Relaxed structures: F-43m ScPtSb(110) on Pnnm InS(010)

3 cells of ScPtSb(110) on 5 of InS(010), with [1-10] along [100]; the film is strained by +4.0% and +0.1% in the plane and −1.7% along its normal. The learned potential PET-MAD placed the film on the substrate, for up to three pairs of terminations. DFT then relaxed up to 6 Å on each side of the interface, with the rest of the substrate held and the rest of the film rigid, and the same atoms of each slab alone.

The interface (50 In, 30 Pt, 50 S, 30 Sb and 30 Sc atoms), relaxed in r2SCAN+rVV10:
190
Lattice="0 4.4877 0 -19.772 0 0 0 0 61.44" pbc="T T F"
S -17.81 1.84 6.96
S -13.856 1.84 6.96
S -9.901 1.84 6.96
S -5.947 1.84 6.96
S -1.993 1.84 6.96
In -15.837 0.785 7.944
In -11.882 0.785 7.944
In -7.928 0.785 7.944
In -3.974 0.785 7.944
In -0.019 0.785 7.944
In -15.817 3.924 10.371
In -11.862 3.924 10.371
In -7.908 3.924 10.371
In -3.953 3.924 10.371
In 0.001 3.924 10.371
S -17.795 2.329 10.707
S -13.841 2.329 10.707
S -9.886 2.329 10.707
S -5.932 2.329 10.707
S -1.977 2.329 10.707
S -15.818 0.085 12.804
S -11.863 0.085 12.804
S -7.909 0.085 12.804
S -3.954 0.085 12.804
S 0 0.085 12.804
In -17.795 1.684 13.165
In -13.84 1.684 13.165
In -9.886 1.684 13.165
In -5.932 1.684 13.165
In -1.977 1.684 13.165
In -17.795 2.804 15.715
In -13.84 2.804 15.715
In -9.886 2.804 15.715
In -5.932 2.804 15.715
In -1.977 2.804 15.715
S -15.818 4.403 16.075
S -11.863 4.403 16.075
S -7.909 4.403 16.075
S -3.954 4.403 16.075
S 0 4.403 16.075
S -17.795 2.159 18.154
S -13.84 2.159 18.154
S -9.886 2.159 18.154
S -5.932 2.159 18.154
S -1.977 2.159 18.154
In -15.818 0.56 18.514
In -11.863 0.56 18.514
In -7.909 0.56 18.514
In -3.954 0.56 18.514
In 0 0.56 18.514
In -15.818 3.928 21.065
In -11.863 3.928 21.065
In -7.909 3.928 21.065
In -3.954 3.928 21.065
In 0 3.928 21.065
S -17.795 2.328 21.425
S -13.84 2.328 21.425
S -9.886 2.328 21.425
S -5.932 2.328 21.425
S -1.977 2.328 21.425
S -15.818 0.085 23.504
S -11.863 0.085 23.504
S -7.909 0.085 23.504
S -3.954 0.085 23.504
S 0 0.085 23.504
In -17.795 1.684 23.864
In -13.84 1.684 23.864
In -9.886 1.684 23.864
In -5.932 1.684 23.864
In -1.977 1.684 23.864
In -17.795 2.804 26.415
In -13.84 2.804 26.415
In -9.886 2.804 26.415
In -5.932 2.804 26.415
In -1.977 2.804 26.415
S -15.818 4.403 26.775
S -11.863 4.403 26.775
S -7.909 4.403 26.775
S -3.954 4.403 26.775
S 0 4.403 26.775
S -17.755 2.066 28.842
S -5.869 2.142 28.94
S -1.969 2.127 28.868
S -13.768 2.164 28.903
S -9.926 2.176 28.852
In -7.969 0.677 29.104
In -19.754 0.477 29.196
In -3.856 0.424 29.265
In -11.905 0.456 29.265
In -15.724 0.421 29.372
In -7.375 3.399 31.021
In -19.154 3.243 31.34
In -16.043 2.993 31.762
In -11.152 4.128 31.92
In -3.655 4.056 31.968
S -9.29 2.301 32.153
S -1.627 2.44 32.344
S -18.53 0.794 32.848
S -5.85 2.889 32.844
S -13.392 2.76 32.858
Sc -13.51 0.539 34.34
Sc -6.994 0.422 34.371
Sb -10.336 0.402 34.649
Sb -3.671 0.586 34.641
Sc -0.576 0.584 34.554
Pt -8.751 2.632 34.598
Pt -15.35 2.831 34.614
Sb -16.784 0.576 34.656
Pt -2.077 2.816 34.785
Pt -18.59 0.545 36.742
Pt -12.1 0.482 36.72
Pt -5.522 0.497 36.694
Sb -13.686 2.743 36.735
Sc -10.439 2.702 36.729
Sb -7.122 2.725 36.667
Sc -16.984 2.79 36.755
Sc -3.836 2.778 36.767
Sb -0.421 2.793 36.79
Sc -13.702 0.507 38.939
Sb -10.394 0.49 38.92
Sc -7.121 0.497 38.904
Sb -3.802 0.52 38.918
Sc -0.511 0.525 38.937
Pt -8.745 2.738 38.919
Pt -15.325 2.757 38.945
Sb -16.947 0.519 38.955
Pt -2.153 2.767 38.957
Pt -18.631 0.51 41.13
Pt -12.04 0.51 41.13
Pt -5.45 0.51 41.13
Sc -16.992 2.754 41.13
Sb -13.673 2.753 41.129
Sc -10.402 2.754 41.13
Sb -7.083 2.753 41.129
Sc -3.811 2.754 41.13
Sb -0.492 2.753 41.129
Sb -16.969 0.509 43.331
Sc -13.697 0.51 43.332
Sb -10.378 0.509 43.331
Sc -7.107 0.51 43.332
Sb -3.787 0.509 43.331
Sc -0.516 0.51 43.332
Pt -15.336 2.754 43.333
Pt -8.745 2.754 43.333
Pt -2.154 2.754 43.333
Pt -18.631 0.51 45.535
Pt -12.04 0.51 45.535
Pt -5.45 0.51 45.535
Sc -16.992 2.754 45.535
Sb -13.673 2.753 45.533
Sc -10.402 2.754 45.535
Sb -7.083 2.753 45.533
Sc -3.811 2.754 45.535
Sb -0.492 2.753 45.533
Sb -16.969 0.509 47.736
Sc -13.697 0.51 47.737
Sb -10.378 0.509 47.736
Sc -7.107 0.51 47.737
Sb -3.787 0.509 47.736
Sc -0.516 0.51 47.737
Pt -15.336 2.754 47.737
Pt -8.745 2.754 47.737
Pt -2.154 2.754 47.737
Pt -18.631 0.51 49.94
Pt -12.04 0.51 49.94
Pt -5.45 0.51 49.94
Sc -16.992 2.754 49.939
Sb -13.673 2.753 49.938
Sc -10.402 2.754 49.939
Sb -7.083 2.753 49.938
Sc -3.811 2.754 49.939
Sb -0.492 2.753 49.938
Sb -16.947 0.512 52.122
Sb -10.356 0.512 52.122
Sb -3.765 0.512 52.122
Pt -15.353 2.755 52.146
Pt -8.763 2.755 52.146
Pt -2.172 2.755 52.146
Sc -13.726 0.512 52.159
Sc -7.135 0.512 52.159
Sc -0.544 0.512 52.159
Pt -18.688 0.515 54.139
Pt -12.097 0.515 54.139
Pt -5.507 0.515 54.139
Sc -17.088 2.76 54.23
Sc -10.497 2.76 54.23
Sc -3.906 2.76 54.23
Sb -13.733 2.758 54.511
Sb -7.142 2.758 54.511
Sb -0.551 2.758 54.511

The strained slab of F-43m ScPtSb(110) alone (30 Pt, 30 Sb and 30 Sc atoms), relaxed in r2SCAN+rVV10:
90
Lattice="0 4.4877 0 -19.772 0 0 0 0 33.6" pbc="T T F"
Sb -17.033 0.507 6.75
Sb -10.443 0.507 6.75
Sb -3.852 0.507 6.75
Sc -13.779 0.507 7
Sc -7.189 0.507 7
Sc -0.598 0.507 7
Pt -15.343 2.752 7.128
Pt -8.752 2.752 7.128
Pt -2.162 2.752 7.128
Pt -18.672 0.507 9.118
Pt -12.081 0.507 9.118
Pt -5.491 0.507 9.118
Sc -17.01 2.751 9.071
Sb -13.629 2.751 9.119
Sc -10.42 2.751 9.071
Sb -7.038 2.751 9.119
Sc -3.829 2.751 9.071
Sb -0.447 2.751 9.119
Sb -16.955 0.507 11.285
Sc -13.698 0.507 11.304
Sb -10.364 0.507 11.285
Sc -7.108 0.507 11.304
Sb -3.773 0.507 11.285
Sc -0.517 0.507 11.304
Pt -15.317 2.751 11.304
Pt -8.726 2.751 11.304
Pt -2.135 2.751 11.304
Pt -18.611 0.507 13.494
Pt -12.021 0.507 13.494
Pt -5.43 0.507 13.494
Sb -13.653 2.75 13.492
Sb -7.063 2.75 13.492
Sb -0.472 2.75 13.492
Sc -16.973 2.751 13.493
Sc -10.382 2.751 13.493
Sc -3.791 2.751 13.493
Sb -16.949 0.506 15.694
Sc -13.677 0.507 15.695
Sb -10.358 0.506 15.694
Sc -7.087 0.507 15.695
Sb -3.767 0.506 15.694
Sc -0.496 0.507 15.695
Pt -15.316 2.75 15.696
Pt -8.725 2.75 15.696
Pt -2.134 2.75 15.696
Pt -18.611 0.507 17.898
Pt -12.021 0.507 17.898
Pt -5.43 0.507 17.898
Sb -13.653 2.75 17.896
Sb -7.063 2.75 17.896
Sb -0.472 2.75 17.896
Sc -16.973 2.751 17.898
Sc -10.382 2.751 17.898
Sc -3.791 2.751 17.898
Sb -16.949 0.506 20.099
Sc -13.677 0.507 20.1
Sb -10.358 0.506 20.099
Sc -7.087 0.507 20.1
Sb -3.767 0.506 20.099
Sc -0.496 0.507 20.1
Pt -15.316 2.75 20.101
Pt -8.725 2.75 20.101
Pt -2.134 2.75 20.101
Pt -18.611 0.507 22.303
Pt -12.021 0.507 22.303
Pt -5.43 0.507 22.303
Sb -13.653 2.75 22.301
Sb -7.063 2.75 22.301
Sb -0.472 2.75 22.301
Sc -16.973 2.751 22.303
Sc -10.382 2.751 22.303
Sc -3.791 2.751 22.303
Sb -16.927 0.509 24.485
Sc -13.706 0.509 24.522
Sb -10.336 0.509 24.485
Sc -7.115 0.509 24.522
Sb -3.745 0.509 24.485
Sc -0.524 0.509 24.522
Pt -15.334 2.752 24.509
Pt -8.743 2.752 24.509
Pt -2.152 2.752 24.509
Pt -18.668 0.512 26.502
Pt -12.078 0.512 26.502
Pt -5.487 0.512 26.502
Sc -17.068 2.757 26.593
Sc -10.477 2.757 26.593
Sc -3.886 2.757 26.593
Sb -13.713 2.754 26.874
Sb -7.122 2.754 26.874
Sb -0.531 2.754 26.874
